Relaxed crystal structures

Zn2P3Cl (C2/c), relaxed in r2SCAN+rVV10:
{"group": "C2/c", "cell": {"a": 7.427, "b": 8.631, "c": 7.228, "beta": 99.88}, "sites": [["Zn", "8f", 0.264, 0.1459, 0.2243], ["P", "4e", 0, 0.2865, 0.25], ["P", "8f", 0.1269, 0.4535, 0.465], ["Cl", "4e", 0, 0.8442, 0.25]]}

Zn2PCl (I-42d), relaxed in r2SCAN+rVV10:
{"group": "I-42d", "cell": {"a": 5.491, "c": 11.409}, "sites": [["Zn", "8d", 0.1999, 0.25, 0.125], ["P", "4a", 0, 0, 0], ["Cl", "4b", 0, 0, 0.5]]}

MgCl2 (I-42d), relaxed in r2SCAN+rVV10:
{"group": "I-42d", "cell": {"a": 5.367, "c": 11.072}, "sites": [["Mg", "4a", 0, 0, 0], ["Cl", "8d", 0.2488, 0.25, 0.125]]}

Zn2PCl (Pmc21), relaxed in r2SCAN+rVV10:
{"group": "Pmc2_1", "cell": {"a": 4.063, "b": 6.578, "c": 6.4}, "sites": [["Zn", "2a", 0, 0.3951, 0.01], ["Zn", "2b", 0.5, 0.8269, 0.9436], ["P", "2a", 0, 0.297, 0.3493], ["Cl", "2b", 0.5, 0.8094, 0.3467]]}

Zn2PCl (P-4m2), relaxed in r2SCAN+rVV10:
{"group": "P-4m2", "cell": {"a": 4.028, "c": 5.253}, "sites": [["Zn", "2g", 0, 0.5, 0.2007], ["P", "1a", 0, 0, 0], ["Cl", "1c", 0.5, 0.5, 0.5]]}

Zn2PCl (I-42d), relaxed in r2SCAN:
{"group": "I-42d", "cell": {"a": 5.532, "c": 11.445}, "sites": [["Zn", "8d", 0.1973, 0.25, 0.125], ["P", "4a", 0, 0, 0], ["Cl", "4b", 0, 0, 0.5]]}

Zn2PCl (Pna21), relaxed in r2SCAN+rVV10:
{"group": "Pna2_1", "cell": {"a": 6.94, "b": 7.729, "c": 6.431}, "sites": [["Zn", "4a", 0.4193, 0.1508, 0.905], ["Zn", "4a", 0.0523, 0.0968, 0.3483], ["P", "4a", 0.1073, 0.1241, 0.003], ["Cl", "4a", 0.4129, 0.1261, 0.5059]]}

Zn2PCl (P3m1), relaxed in r2SCAN+rVV10:
{"group": "P3m1", "cell": {"a": 3.939, "c": 6.541}, "sites": [["Zn", "1a", 0, 0, 0], ["P", "1b", "1/3", "2/3", 0.0293], ["Zn", "1b", "1/3", "2/3", 0.3717], ["Cl", "1a", 0, 0, 0.5444]]}
